Relaxed surfaces of Ca3Fe4Sn13 (Pm-3n)

Miller indices refer to the conventional cell with roughly a = 9.7 Å. A slab's termination, or an adsorbate's site, needn't be the most stable one. Unless it was free, the lattice is the bulk crystal's, which may come from another functional.

A (110) slab (12 Ca, 16 Fe and 52 Sn atoms, net moment 8.4 μB), relaxed in r2SCAN:
80
Lattice="9.7409 0 0 0 13.7309 0 0 0 28.9098" pbc="T T F"
Sn 4.118 0.73 7.544
Fe 2.68 3.141 7.9
Fe 7.496 3.537 7.86
Sn 0.232 3.779 8.486
Sn 3.165 5.791 8.492
Sn 6.786 6.059 8.49
Sn 1.409 0.954 8.701
Sn 8.058 1.031 8.659
Sn 5.089 3.353 8.802
Ca 4.863 8.612 9.339
Sn 3.428 11.758 9.384
Ca 9.718 11.87 9.402
Sn 8.375 8.87 9.616
Sn 1.698 9.141 9.934
Sn 6.505 11.445 9.852
Sn 5.026 0.816 10.481
Sn 0.12 5.89 10.606
Fe 2.551 6.87 10.914
Ca 2.549 3.375 10.965
Ca 7.519 3.445 10.969
Fe 7.433 6.868 10.994
Fe 7.43 13.628 10.977
Fe 2.559 13.679 10.978
Sn 4.989 5.775 11.05
Sn 0.108 0.778 11.528
Sn 6.528 9.111 12.188
Sn 1.721 11.445 12.208
Sn 8.33 11.65 12.459
Sn 3.486 8.746 12.579
Ca 4.912 12.032 12.798
Ca 0.066 8.576 12.863
Sn 3.318 1.114 13.272
Sn 6.711 1.072 13.291
Sn 8.172 5.739 13.324
Sn 1.911 5.768 13.288
Sn 0.177 3.127 13.36
Sn 5.023 3.947 13.47
Sn 5.363 7.012 14.278
Fe 2.609 3.427 14.394
Fe 7.472 3.381 14.408
Fe 7.392 10.246 14.502
Fe 2.515 10.292 14.516
Sn 9.501 0.147 14.632
Sn 0.1 10.813 15.44
Sn 4.946 9.992 15.55
Sn 8.154 7.937 15.619
Sn 1.805 7.98 15.638
Sn 3.213 12.634 15.622
Sn 6.692 12.605 15.586
Ca 5.057 1.71 16.046
Ca 0.212 5.167 16.112
Sn 1.637 1.881 16.331
Sn 6.534 4.785 16.451
Sn 8.336 2.245 16.722
Sn 3.402 4.58 16.702
Sn 5.015 7.644 17.382
Fe 7.431 0.002 17.915
Fe 2.565 6.814 17.932
Fe 7.435 6.763 17.933
Ca 2.574 10.241 17.944
Ca 7.345 10.311 17.94
Sn 0.135 12.64 17.859
Fe 2.572 0.005 17.996
Sn 5.003 12.755 18.304
Sn 0.097 7.682 18.429
Sn 3.425 2.275 18.976
Sn 8.36 4.579 19.058
Sn 6.489 2.005 19.294
Sn 1.695 4.893 19.526
Ca 5.146 5.005 19.508
Ca 0.26 1.747 19.571
Sn 0.035 10.218 20.107
Sn 3.714 7.82 20.209
Sn 6.806 7.897 20.251
Sn 4.891 10.645 20.424
Sn 1.959 12.656 20.417
Sn 8.078 12.925 20.419
Fe 2.443 10.006 21.01
Fe 7.368 10.402 21.05
Sn 1.006 7.596 21.366

A (110) slab (12 Ca, 16 Fe and 52 Sn atoms, net moment 8.5 μB), relaxed in r2SCAN with the first 34 atoms held:
80
Lattice="9.7409 0 0 0 13.7309 0 0 0 28.2145" pbc="T T F"
Sn 4.98 1.028 11.798
Sn 0.1 5.828 11.824
Fe 2.53 0.027 12.06
Fe 7.401 0 12.06
Ca 2.53 3.419 12.06
Ca 7.401 3.434 12.06
Fe 2.53 6.865 12.06
Fe 7.401 6.851 12.06
Sn 0.08 1.028 12.323
Sn 4.96 5.828 12.297
Sn 3.445 8.978 13.379
Sn 6.503 8.964 13.389
Sn 1.659 11.625 13.384
Sn 8.327 11.643 13.389
Ca 0.101 8.589 13.795
Ca 4.98 12.014 13.789
Sn 3.104 1.082 14.44
Sn 6.878 1.06 14.425
Sn 1.983 5.79 14.423
Sn 7.983 5.766 14.42
Sn 0.109 3.206 14.491
Sn 4.978 3.685 14.478
Fe 2.551 3.44 15.523
Fe 7.413 3.419 15.529
Sn 4.972 6.865 15.48
Fe 2.572 10.305 15.508
Fe 7.451 10.285 15.502
Sn 0.151 0 15.55
Sn 5.014 10.071 16.54
Sn 2.019 7.948 16.59
Sn 7.987 7.925 16.606
Sn 0.146 10.55 16.552
Sn 6.881 12.631 16.611
Sn 3.141 12.656 16.608
Sn 4.358 13.722 7.008
Sn 8.125 12.736 7.324
Sn 0.13 10.221 7.537
Sn 1.57 12.806 7.456
Sn 2.65 7.928 7.677
Sn 7.294 7.897 7.745
Sn 5.057 11.084 7.949
Sn 0.116 6.658 8.419
Fe 7.481 10.417 8.643
Fe 2.562 10.464 8.604
Fe 2.539 3.407 8.939
Sn 4.865 2.131 9.002
Fe 7.246 3.32 8.959
Sn 0.022 3.883 9.557
Sn 8.03 0.909 9.666
Sn 1.803 0.985 9.699
Sn 3.426 5.783 9.7
Sn 6.502 5.751 9.709
Ca 4.976 8.707 10.286
Ca 0.097 11.91 10.449
Sn 1.622 8.819 10.504
Sn 8.362 8.821 10.549
Sn 6.534 11.686 10.741
Sn 3.434 11.691 10.759
Ca 5.043 1.681 17.183
Ca 0.16 5.203 17.199
Sn 1.6 2.014 17.485
Sn 6.457 4.888 17.453
Sn 3.388 4.589 17.732
Sn 8.248 2.309 17.759
Fe 2.561 0.009 18.94
Fe 7.448 0.011 18.931
Fe 2.61 6.867 18.924
Fe 7.431 6.853 18.929
Ca 2.569 10.292 18.916
Ca 7.458 10.28 18.929
Sn 0.125 12.617 18.922
Sn 5.016 7.982 18.953
Sn 5.017 12.689 19.24
Sn 0.15 7.864 19.264
Sn 3.426 2.187 20.129
Sn 8.327 4.691 20.13
Ca 0.179 1.819 20.406
Sn 6.566 2.003 20.379
Sn 1.712 4.875 20.37
Ca 5.062 5.014 20.413

A (100) slab (12 Ca, 16 Fe and 52 Sn atoms, net moment 7.7 μB), relaxed in r2SCAN with the first 40 atoms held:
80
Lattice="9.7409 0 0 0.0632 9.7407 0 0 0 32.9931" pbc="T T F"
Sn 0.088 0.088 12.43
Ca 4.959 2.498 12.395
Sn 1.615 3.067 12.412
Sn 8.298 3.05 12.415
Sn 1.659 6.807 12.397
Sn 8.327 6.824 12.388
Ca 4.98 7.368 12.406
Sn 3.077 0.08 13.938
Sn 6.818 0.065 13.957
Sn 3.445 4.938 14.271
Sn 6.503 4.936 14.288
Fe 2.53 2.514 14.84
Ca 0.101 4.958 14.84
Fe 2.572 7.384 14.83
Fe 7.451 7.365 14.84
Fe 7.401 2.503 14.85
Sn 0.1 1.615 15.409
Sn 0.146 8.297 15.392
Sn 4.96 1.951 15.743
Sn 5.014 7.951 15.723
Ca 2.53 0.085 17.285
Ca 7.401 0.095 17.274
Sn 1.983 3.432 17.268
Sn 7.983 3.413 17.283
Sn 4.972 4.94 17.25
Sn 2.019 6.49 17.265
Sn 7.987 6.485 17.292
Sn 4.978 1.987 18.801
Sn 5.043 7.954 18.796
Sn 0.109 1.658 19.149
Sn 0.144 8.327 19.166
Fe 7.413 2.545 19.73
Fe 2.551 2.555 19.71
Ca 0.144 4.979 19.71
Fe 2.593 7.435 19.691
Fe 7.464 7.415 19.71
Sn 3.464 4.992 20.271
Sn 6.537 5.001 20.255
Sn 3.104 0.126 20.62
Sn 6.878 0.099 20.625
Sn 5.026 4.502 7.22
Sn 8.26 3.345 7.522
Sn 1.66 3.352 7.528
Sn 2.53 6.33 7.457
Sn 7.521 6.364 7.499
Ca 7.376 0.15 7.709
Ca 2.474 0.098 7.761
Sn 4.938 1.879 9
Sn 5.002 8.109 9.028
Sn 0.09 8.214 9.262
Sn 0.055 1.555 9.57
Fe 2.554 7.417 9.934
Fe 2.514 2.474 9.956
Fe 7.362 2.491 9.963
Fe 7.402 7.409 9.963
Sn 3.467 4.934 10.072
Ca 0.075 4.997 10.084
Sn 6.463 4.958 10.119
Sn 3.042 0.061 10.956
Sn 6.855 0.068 10.952
Ca 5.006 2.655 22.129
Sn 8.319 3.115 22.126
Sn 1.644 3.212 22.108
Sn 1.662 6.738 22.07
Sn 8.327 6.932 22.122
Ca 4.982 7.364 22.14
Sn 0.551 9.689 22.739
Sn 3.381 0.197 23.696
Sn 6.71 0.127 23.786
Sn 6.448 5.011 24.087
Sn 3.37 5.058 24.184
Fe 2.425 7.59 24.447
Fe 2.464 2.561 24.513
Fe 7.346 2.569 24.507
Ca 0.042 5.011 24.479
Fe 7.36 7.434 24.526
Sn 0.018 1.632 25.249
Sn 9.714 8.38 25.388
Sn 4.909 2.131 25.545
Sn 4.904 7.964 25.529

A (111) slab (12 Ca, 16 Fe and 52 Sn atoms, net moment 9.2 μB), relaxed in r2SCAN with the first 33 atoms held:
80
Lattice="13.7309 0 0 6.8655 11.8913 0 0 0 25.702" pbc="T T F"
Sn 12.703 1.818 10.751
Sn 19.537 10.092 10.751
Sn 8.954 11.873 10.751
Sn 15.837 5.442 11.389
Sn 10.525 7.346 11.389
Sn 14.831 10.994 11.389
Ca 5.142 0.979 11.96
Fe 6.865 3.964 11.96
Ca 10.312 3.964 11.96
Fe 13.704 3.964 11.96
Ca 5.142 6.948 11.96
Fe 10.312 9.933 11.96
Fe 17.177 9.886 11.96
Sn 10.525 0.581 12.532
Sn 2.106 2.486 12.532
Sn 7.965 8.825 12.532
Sn 12.703 6.11 13.17
Sn 15.819 7.946 13.17
Sn 12.671 9.727 13.17
Sn 0 0 13.419
Sn 7.94 2.146 13.565
Sn 4.753 3.942 13.565
Sn 7.903 5.804 13.565
Sn 12.649 3.048 14.231
Sn 18.498 9.43 14.231
Sn 10.046 11.304 14.231
Fe 3.425 1.995 14.791
Fe 10.291 1.969 14.791
Ca 15.448 4.953 14.791
Fe 6.88 7.928 14.791
Ca 10.296 7.928 14.791
Fe 13.731 7.928 14.791
Ca 15.448 10.902 14.791
Sn 12.596 2.019 7.658
Sn 6.865 3.964 7.659
Sn 19.416 9.899 7.658
Sn 9.181 11.865 7.658
Sn 14.865 6.406 8.282
Sn 11.846 7.707 8.282
Sn 14.482 9.67 8.282
Sn 4.819 1.618 8.413
Sn 9.92 3.364 8.413
Sn 5.858 6.909 8.413
Fe 0 0 9.019
Ca 10.272 0.086 9.137
Ca 1.804 2.952 9.137
Ca 8.52 8.853 9.137
Fe 6.733 0.046 9.267
Fe 10.325 5.808 9.267
Fe 3.539 6.037 9.267
Sn 12.681 4.62 9.506
Sn 17.12 8.671 9.506
Sn 11.392 10.491 9.506
Sn 7.865 2.193 10.273
Sn 4.832 3.983 10.273
Sn 7.899 5.715 10.273
Sn 13.731 7.928 10.655
Sn 5.765 0.845 15.275
Sn 10.117 4.57 15.275
Sn 4.715 6.477 15.275
Fe 0 0 16.204
Sn 14.996 2.243 16.331
Sn 8.176 9.675 16.331
Sn 18.022 11.865 16.331
Sn 6.865 3.964 16.499
Sn 12.79 6.127 16.476
Sn 15.761 8.013 16.476
Sn 12.642 9.643 16.476
Sn 8.907 1.874 17.127
Sn 4.035 3.241 17.127
Sn 7.655 6.776 17.127
Fe 16.927 5.78 17.343
Fe 10.273 6.233 17.343
Fe 13.992 11.769 17.343
Ca 12.139 2.913 17.464
Ca 18.869 9.056 17.464
Ca 10.184 11.813 17.464
Sn 14.773 4.576 18.277
Sn 10.307 8.701 18.277
Sn 16.112 10.506 18.277
